Relaxed crystal structures

Sb4B3N3 (P321), relaxed in r2SCAN:
{"group": "P321", "cell": {"a": 4.309, "c": 13.157}, "sites": [["B", "3e", 0.3333, 0, 0], ["N", "3e", 0.6666, 0, 0], ["Sb", "2c", 0, 0, 0.2916], ["Sb", "2d", "1/3", "2/3", 0.4075]]}

Sb4B3N3 (P321), relaxed in r2SCAN:
{"group": "P321", "cell": {"a": 4.293, "c": 14.122}, "sites": [["B", "3e", 0.3334, 0, 0], ["N", "3e", 0.6667, 0, 0], ["Sb", "2d", "2/3", "1/3", 0.2718], ["Sb", "2d", "1/3", "2/3", 0.3817]]}

In3Sb4Se3 (P-3m1), relaxed in r2SCAN:
{"group": "P-3m1", "cell": {"a": 4.087, "c": 46.663}, "sites": [["In", "2c", 0, 0, 0.03], ["Se", "2d", "1/3", "2/3", 0.0565], ["Sb", "2c", 0, 0, 0.1307], ["Sb", "2d", "2/3", "1/3", 0.1654], ["Se", "2d", "1/3", "2/3", 0.2399], ["In", "2d", "2/3", "1/3", 0.2664], ["In", "2d", "2/3", "1/3", 0.3265], ["Se", "2d", "1/3", "2/3", 0.353], ["Sb", "2d", "2/3", "1/3", 0.4276], ["Sb", "2d", "1/3", "2/3", 0.4624]]}
